Relaxed structures from a DFT study of cyclo[C(CH2CH3)CH2CH2CH2CH2] adsorbed on Ni/Si-terminated NiSi(111)

They can include metastable forms and reference structures, such as a clean host or a free molecule. Learned potentials proposed many of the starting structures, and made any amorphous part.

A slab (C7H13Ni42Si48), relaxed in rev-vdW-DF2 with the first 51 atoms held:
110
Lattice="12.2077 0 0 -3.6401 9.4845 0 0 0 25" pbc="T T F"
Si 10.925 0.632 6
Si 5.643 3.794 6
Si 0.36 6.955 6
Ni 10.224 2.833 6.214
Ni 4.942 5.995 6.214
Ni -0.341 9.156 6.214
Si 5.426 0.475 6.349
Si 0.144 3.637 6.349
Si 7.069 6.798 6.349
Si 1.746 1.488 6.425
Si 8.671 4.65 6.425
Si 3.389 7.811 6.425
Ni 3.874 2.291 6.56
Ni -1.409 5.453 6.56
Ni 5.516 8.614 6.56
Si 8.455 1.331 6.774
Si 3.172 4.492 6.774
Si -2.11 7.654 6.774
Ni 6.365 2.25 7.511
Ni 1.083 5.412 7.511
Ni 8.008 8.573 7.511
Ni -0.119 1.743 7.78
Ni 6.806 4.905 7.78
Ni 1.523 8.066 7.78
Si 9.998 2.662 8.517
Si 4.716 5.824 8.517
Si -0.567 8.985 8.517
Ni 2.372 1.702 8.731
Ni 9.297 4.863 8.731
Ni 4.015 8.025 8.731
Si 6.102 0.357 8.942
Si 4.499 2.505 8.866
Si 0.82 3.518 8.942
Si -0.783 5.667 8.866
Si 7.745 6.68 8.942
Si 6.142 8.828 8.866
Ni 8.229 1.16 9.077
Ni 2.947 4.321 9.077
Ni -2.336 7.483 9.077
Si 0.603 0.2 9.291
Si 7.528 3.361 9.291
Si 2.246 6.522 9.291
Ni 10.721 1.119 10.028
Ni 5.438 4.28 10.028
Ni 0.156 7.441 10.028
Ni 4.236 0.612 10.296
Ni -1.046 3.773 10.296
Ni 5.879 6.934 10.296
Si 2.147 1.531 11.033
Si 9.072 4.692 11.033
Si 3.789 7.854 11.033
Ni 6.725 0.55 11.217
Ni 1.448 3.725 11.224
Ni 8.345 6.886 11.253
Si 8.86 1.345 11.411
Si 3.59 4.537 11.426
Si -1.712 7.662 11.416
Si 5.169 2.366 11.478
Si -0.116 5.528 11.507
Si 6.803 8.7 11.467
Ni 0.379 0.009 11.574
Ni 7.307 3.158 11.562
Ni 2.03 6.33 11.577
Si -0.31 2.232 11.791
Si 6.596 5.376 11.776
Si 1.317 8.545 11.795
Ni 9.775 3.144 12.529
Ni -0.803 9.461 12.54
Ni 4.478 6.325 12.677
Ni 3.277 2.603 12.84
Ni -2.023 5.785 12.87
Ni 4.924 8.951 12.858
Si 6.533 0.276 13.601
Si 1.269 3.483 13.625
Si 8.131 6.631 13.63
Ni 5.727 2.51 13.699
Ni 0.42 5.706 13.736
Ni 7.369 8.872 13.67
Si 0.934 0.064 13.932
Si 7.864 3.193 13.919
Si 2.538 6.428 13.94
Si 9.516 1.254 14.001
Ni -0.489 1.888 13.985
Si 4.201 4.363 13.975
Ni 6.42 5.018 13.951
Si -1.101 7.575 14.036
Ni 1.098 8.213 13.989
Si 4.183 0.926 14.25
Si -1.104 4.082 14.256
Si 5.79 7.345 14.39
H 7.667 0.145 15.931
H 6.313 5.152 15.964
H 7.202 8.893 16.341
H 8.486 6.768 16.447
H 3.477 7.164 16.399
C 5.656 7.263 16.35
C 5.947 5.79 16.803
C 4.289 7.699 16.927
C 3.984 9.193 16.941
C 6.83 8.08 16.985
H 5.036 5.287 17.165
C 7.907 7.056 17.345
H 2.972 9.376 17.332
H 8.334 0.27 17.567
C 7.082 5.864 17.833
H 7.651 4.924 17.896
H 6.467 8.555 17.915
H 4.254 7.326 17.97
H 8.624 7.435 18.088
H 6.675 6.076 18.837

A slab (C7H13Ni42Si48), relaxed in rev-vdW-DF2 with the first 51 atoms held:
110
Lattice="12.2077 0 0 -3.6401 9.4845 0 0 0 25" pbc="T T F"
Si 10.925 0.632 6
Si 5.643 3.794 6
Si 0.36 6.955 6
Ni 10.224 2.833 6.214
Ni 4.942 5.995 6.214
Ni -0.341 9.156 6.214
Si 5.426 0.475 6.349
Si 0.144 3.637 6.349
Si 7.069 6.798 6.349
Si 1.746 1.488 6.425
Si 8.671 4.65 6.425
Si 3.389 7.811 6.425
Ni 3.874 2.291 6.56
Ni -1.409 5.453 6.56
Ni 5.516 8.614 6.56
Si 8.455 1.331 6.774
Si 3.172 4.492 6.774
Si -2.11 7.654 6.774
Ni 6.365 2.25 7.511
Ni 1.083 5.412 7.511
Ni 8.008 8.573 7.511
Ni -0.119 1.743 7.78
Ni 6.806 4.905 7.78
Ni 1.523 8.066 7.78
Si 9.998 2.662 8.517
Si 4.716 5.824 8.517
Si -0.567 8.985 8.517
Ni 2.372 1.702 8.731
Ni 9.297 4.863 8.731
Ni 4.015 8.025 8.731
Si 6.102 0.357 8.942
Si 4.499 2.505 8.866
Si 0.82 3.518 8.942
Si -0.783 5.667 8.866
Si 7.745 6.68 8.942
Si 6.142 8.828 8.866
Ni 8.229 1.16 9.077
Ni 2.947 4.321 9.077
Ni -2.336 7.483 9.077
Si 0.603 0.2 9.291
Si 7.528 3.361 9.291
Si 2.246 6.522 9.291
Ni 10.721 1.119 10.028
Ni 5.438 4.28 10.028
Ni 0.156 7.441 10.028
Ni 4.236 0.612 10.296
Ni -1.046 3.773 10.296
Ni 5.879 6.934 10.296
Si 2.147 1.531 11.033
Si 9.072 4.692 11.033
Si 3.789 7.854 11.033
Ni 1.443 3.714 11.219
Ni 8.37 6.884 11.225
Ni 6.703 0.563 11.256
Si 8.853 1.337 11.416
Si 3.577 4.51 11.413
Si -1.696 7.693 11.422
Si 5.162 2.377 11.463
Si -0.112 5.528 11.483
Si 6.808 8.689 11.505
Ni 0.386 0.007 11.579
Ni 7.306 3.17 11.57
Ni 2.022 6.327 11.57
Si -0.321 2.224 11.795
Si 6.61 5.392 11.792
Si 1.314 8.542 11.775
Ni 9.765 3.136 12.536
Ni 4.486 6.305 12.539
Ni 2.834 -0.001 12.658
Ni 3.284 2.625 12.847
Ni -2.005 5.763 12.844
Ni 4.902 8.946 12.871
Si 6.489 0.294 13.641
Si 1.263 3.442 13.612
Si 8.192 6.638 13.625
Ni 5.732 2.546 13.661
Ni 0.445 5.674 13.709
Ni 7.345 8.862 13.733
Si 0.899 0.085 13.943
Si 7.863 3.232 13.921
Si 2.579 6.361 13.934
Ni 1.136 8.176 13.948
Si 9.467 1.25 14.035
Ni -0.539 1.881 13.985
Si 4.226 4.405 14.014
Ni 6.431 5.046 13.985
Si -1.076 7.529 13.969
Si -1.092 4.078 14.245
Si 5.822 7.242 14.254
Si 4.152 1.009 14.369
H 1.83 1.667 16.094
H 5.872 2.213 16.214
H 0.398 8.383 16.172
C 3.923 1.109 16.31
H 2.927 3.036 16.27
C 2.719 2.017 16.647
H 2.869 9.381 16.741
C 5.248 1.661 16.935
C 0.142 9.16 16.92
H -0.893 8.94 17.229
C 5.967 0.448 17.532
H 4.999 2.378 17.735
C 2.347 2.108 18.13
C 1.171 9.071 18.054
H 6.7 0.723 18.305
H 1.477 2.77 18.252
H 1.463 8.033 18.275
H 2.073 1.126 18.544
H 3.162 2.518 18.744
H 4.407 0.027 18.981

A slab (C7H13Ni42Si48), relaxed in rev-vdW-DF2 with the first 51 atoms held:
110
Lattice="12.2077 0 0 -3.6401 9.4845 0 0 0 25" pbc="T T F"
Si 10.925 0.632 6
Si 5.643 3.794 6
Si 0.36 6.955 6
Ni 10.224 2.833 6.214
Ni 4.942 5.995 6.214
Ni -0.341 9.156 6.214
Si 5.426 0.475 6.349
Si 0.144 3.637 6.349
Si 7.069 6.798 6.349
Si 1.746 1.488 6.425
Si 8.671 4.65 6.425
Si 3.389 7.811 6.425
Ni 3.874 2.291 6.56
Ni -1.409 5.453 6.56
Ni 5.516 8.614 6.56
Si 8.455 1.331 6.774
Si 3.172 4.492 6.774
Si -2.11 7.654 6.774
Ni 6.365 2.25 7.511
Ni 1.083 5.412 7.511
Ni 8.008 8.573 7.511
Ni -0.119 1.743 7.78
Ni 6.806 4.905 7.78
Ni 1.523 8.066 7.78
Si 9.998 2.662 8.517
Si 4.716 5.824 8.517
Si -0.567 8.985 8.517
Ni 2.372 1.702 8.731
Ni 9.297 4.863 8.731
Ni 4.015 8.025 8.731
Si 6.102 0.357 8.942
Si 4.499 2.505 8.866
Si 0.82 3.518 8.942
Si -0.783 5.667 8.866
Si 7.745 6.68 8.942
Si 6.142 8.828 8.866
Ni 8.229 1.16 9.077
Ni 2.947 4.321 9.077
Ni -2.336 7.483 9.077
Si 0.603 0.2 9.291
Si 7.528 3.361 9.291
Si 2.246 6.522 9.291
Ni 10.721 1.119 10.028
Ni 5.438 4.28 10.028
Ni 0.156 7.441 10.028
Ni 4.236 0.612 10.296
Ni -1.046 3.773 10.296
Ni 5.879 6.934 10.296
Si 2.147 1.531 11.033
Si 9.072 4.692 11.033
Si 3.789 7.854 11.033
Ni 6.723 0.553 11.216
Ni 1.448 3.725 11.224
Ni 8.346 6.884 11.256
Si 8.858 1.346 11.408
Si 3.589 4.536 11.43
Si -1.713 7.662 11.416
Si 5.166 2.368 11.479
Si -0.116 5.528 11.506
Si 6.805 8.698 11.467
Ni 0.377 0.009 11.575
Ni 7.304 3.164 11.565
Ni 2.028 6.332 11.576
Si -0.309 2.232 11.789
Si 6.592 5.381 11.785
Si 1.315 8.545 11.794
Ni 9.775 3.143 12.529
Ni -0.806 9.462 12.541
Ni 4.475 6.326 12.666
Ni 3.279 2.609 12.845
Ni 4.925 8.945 12.842
Ni -2.023 5.784 12.87
Si 6.535 0.28 13.596
Si 1.272 3.483 13.627
Si 8.133 6.632 13.642
Ni 5.73 2.515 13.7
Ni 0.424 5.707 13.734
Ni 7.359 8.865 13.678
Si 0.926 0.06 13.931
Si 7.867 3.191 13.91
Si 2.541 6.44 13.939
Si 9.513 1.246 13.994
Ni -0.491 1.885 13.982
Si 4.215 4.37 13.987
Ni 6.427 5.025 13.968
Si -1.102 7.574 14.032
Ni 1.094 8.217 13.987
Si 4.184 0.929 14.247
Si -1.099 4.081 14.251
Si 5.778 7.323 14.397
H 4.128 9.178 15.789
H 6.71 4.898 16.141
C 5.459 7.497 16.337
H 7.536 8.367 16.328
H 4.287 5.676 16.52
C 4.269 8.464 16.619
H 3.318 7.918 16.728
H 9.896 0.853 16.832
C 5.147 6.15 17.029
C 6.687 8.209 17.015
C 6.286 5.145 17.136
C 9.804 0.052 17.587
H 5.934 4.197 17.571
H 7.122 5.515 17.747
H 7.066 7.573 17.83
C 4.684 9.262 17.859
H 7.725 0.691 17.988
H 4.79 6.386 18.05
H 10.367 0.376 18.474
H 4.567 8.653 18.772

A slab (C7H13Ni42Si48), relaxed in rev-vdW-DF2 with the first 51 atoms held:
110
Lattice="12.2077 0 0 -3.6401 9.4845 0 0 0 25" pbc="T T F"
Si 10.925 0.632 6
Si 5.643 3.794 6
Si 0.36 6.955 6
Ni 10.224 2.833 6.214
Ni 4.942 5.995 6.214
Ni -0.341 9.156 6.214
Si 5.426 0.475 6.349
Si 0.144 3.637 6.349
Si 7.069 6.798 6.349
Si 1.746 1.488 6.425
Si 8.671 4.65 6.425
Si 3.389 7.811 6.425
Ni 3.874 2.291 6.56
Ni -1.409 5.453 6.56
Ni 5.516 8.614 6.56
Si 8.455 1.331 6.774
Si 3.172 4.492 6.774
Si -2.11 7.654 6.774
Ni 6.365 2.25 7.511
Ni 1.083 5.412 7.511
Ni 8.008 8.573 7.511
Ni -0.119 1.743 7.78
Ni 6.806 4.905 7.78
Ni 1.523 8.066 7.78
Si 9.998 2.662 8.517
Si 4.716 5.824 8.517
Si -0.567 8.985 8.517
Ni 2.372 1.702 8.731
Ni 9.297 4.863 8.731
Ni 4.015 8.025 8.731
Si 6.102 0.357 8.942
Si 4.499 2.505 8.866
Si 0.82 3.518 8.942
Si -0.783 5.667 8.866
Si 7.745 6.68 8.942
Si 6.142 8.828 8.866
Ni 8.229 1.16 9.077
Ni 2.947 4.321 9.077
Ni -2.336 7.483 9.077
Si 0.603 0.2 9.291
Si 7.528 3.361 9.291
Si 2.246 6.522 9.291
Ni 10.721 1.119 10.028
Ni 5.438 4.28 10.028
Ni 0.156 7.441 10.028
Ni 4.236 0.612 10.296
Ni -1.046 3.773 10.296
Ni 5.879 6.934 10.296
Si 2.147 1.531 11.033
Si 9.072 4.692 11.033
Si 3.789 7.854 11.033
Ni 6.723 0.553 11.217
Ni 1.448 3.724 11.225
Ni 8.346 6.885 11.255
Si 8.858 1.345 11.409
Si 3.589 4.535 11.431
Si -1.713 7.661 11.416
Si 5.167 2.368 11.48
Si -0.117 5.527 11.506
Si 6.805 8.699 11.467
Ni 0.378 0.008 11.575
Ni 7.304 3.164 11.566
Ni 2.027 6.331 11.576
Si -0.31 2.231 11.791
Si 6.592 5.38 11.781
Si 1.318 8.546 11.794
Ni 9.777 3.141 12.527
Ni -0.804 9.46 12.539
Ni 4.473 6.324 12.667
Ni 3.28 2.608 12.847
Ni 4.926 8.945 12.846
Ni -2.024 5.784 12.87
Si 6.542 0.279 13.604
Si 1.271 3.482 13.627
Si 8.132 6.628 13.641
Ni 5.732 2.512 13.701
Ni 0.419 5.704 13.735
Ni 7.363 8.865 13.675
Si 0.929 0.057 13.93
Si 7.87 3.191 13.91
Si 2.537 6.424 13.939
Si 9.514 1.245 14.002
Ni -0.49 1.883 13.984
Si 4.218 4.368 13.99
Ni 6.427 5.017 13.959
Si -1.101 7.573 14.034
Ni 1.097 8.21 13.986
Si 4.189 0.923 14.243
Si -1.102 4.078 14.252
Si 5.784 7.319 14.387
H 3.514 8.321 15.997
H 8.425 0.046 16.169
H 6.69 4.794 16.198
C 5.497 7.493 16.339
H 8.363 6.383 16.362
H 7.429 8.601 16.401
H 4.413 5.548 16.509
C 4.417 8.571 16.579
C 5.193 6.142 17.018
C 6.86 7.857 16.983
C 6.54 5.417 17.106
C 7.618 6.527 17.166
H 6.586 4.719 17.956
H 4.818 6.345 18.037
H 6.662 8.312 17.969
C 3.987 8.806 18.031
H 6.931 0.173 18.067
H 8.179 6.513 18.111
H 3.461 7.938 18.452
H 4.833 9.047 18.691

A slab (C7H13Ni42Si48), relaxed in rev-vdW-DF2 with the first 51 atoms held:
110
Lattice="12.2077 0 0 -3.6401 9.4845 0 0 0 25" pbc="T T F"
Si 10.925 0.632 6
Si 5.643 3.794 6
Si 0.36 6.955 6
Ni 10.224 2.833 6.214
Ni 4.942 5.995 6.214
Ni -0.341 9.156 6.214
Si 5.426 0.475 6.349
Si 0.144 3.637 6.349
Si 7.069 6.798 6.349
Si 1.746 1.488 6.425
Si 8.671 4.65 6.425
Si 3.389 7.811 6.425
Ni 3.874 2.291 6.56
Ni -1.409 5.453 6.56
Ni 5.516 8.614 6.56
Si 8.455 1.331 6.774
Si 3.172 4.492 6.774
Si -2.11 7.654 6.774
Ni 6.365 2.25 7.511
Ni 1.083 5.412 7.511
Ni 8.008 8.573 7.511
Ni -0.119 1.743 7.78
Ni 6.806 4.905 7.78
Ni 1.523 8.066 7.78
Si 9.998 2.662 8.517
Si 4.716 5.824 8.517
Si -0.567 8.985 8.517
Ni 2.372 1.702 8.731
Ni 9.297 4.863 8.731
Ni 4.015 8.025 8.731
Si 6.102 0.357 8.942
Si 4.499 2.505 8.866
Si 0.82 3.518 8.942
Si -0.783 5.667 8.866
Si 7.745 6.68 8.942
Si 6.142 8.828 8.866
Ni 8.229 1.16 9.077
Ni 2.947 4.321 9.077
Ni -2.336 7.483 9.077
Si 0.603 0.2 9.291
Si 7.528 3.361 9.291
Si 2.246 6.522 9.291
Ni 10.721 1.119 10.028
Ni 5.438 4.28 10.028
Ni 0.156 7.441 10.028
Ni 4.236 0.612 10.296
Ni -1.046 3.773 10.296
Ni 5.879 6.934 10.296
Si 2.147 1.531 11.033
Si 9.072 4.692 11.033
Si 3.789 7.854 11.033
Ni 6.725 0.552 11.217
Ni 1.446 3.724 11.228
Ni 8.348 6.886 11.243
Si 8.857 1.347 11.412
Si 3.588 4.534 11.428
Si -1.711 7.664 11.415
Si 5.17 2.367 11.485
Si -0.117 5.528 11.505
Si 6.806 8.699 11.47
Ni 0.378 0.009 11.575
Ni 7.305 3.171 11.577
Ni 2.029 6.331 11.575
Si -0.314 2.231 11.792
Si 6.593 5.382 11.767
Si 1.316 8.547 11.795
Ni 9.77 3.142 12.539
Ni -0.806 9.461 12.543
Ni 4.476 6.325 12.666
Ni 3.279 2.607 12.847
Ni 4.929 8.941 12.848
Ni -2.023 5.786 12.867
Si 6.54 0.282 13.6
Si 1.27 3.478 13.63
Si 8.131 6.626 13.619
Ni 5.729 2.514 13.711
Ni 0.424 5.704 13.732
Ni 7.36 8.865 13.68
Si 0.924 0.054 13.933
Si 7.865 3.193 13.941
Ni 6.428 5.006 13.934
Si 2.543 6.431 13.933
Si 9.507 1.239 14.005
Ni -0.495 1.883 13.985
Si 4.219 4.37 13.98
Si -1.1 7.572 14.036
Ni 1.098 8.213 13.987
Si 4.187 0.924 14.247
Si -1.099 4.082 14.252
Si 5.813 7.293 14.399
H 3.835 8.747 15.778
H 8.353 6.455 16.134
C 5.543 7.451 16.339
H 4.883 5.3 16.38
H 7.304 8.722 16.513
C 4.518 8.594 16.631
H 2.771 6.494 16.696
H 8.666 0.071 16.809
C 4.909 6.195 17.024
C 6.887 7.832 17.019
C 7.967 6.759 17.122
C 3.514 6.614 17.506
H 7.606 5.845 17.616
H 8.824 7.137 17.699
C 3.683 8.102 17.819
H 5.525 5.918 17.896
H 2.729 8.643 17.909
H 6.628 8.162 18.045
H 3.163 6.014 18.358
H 4.235 8.231 18.765
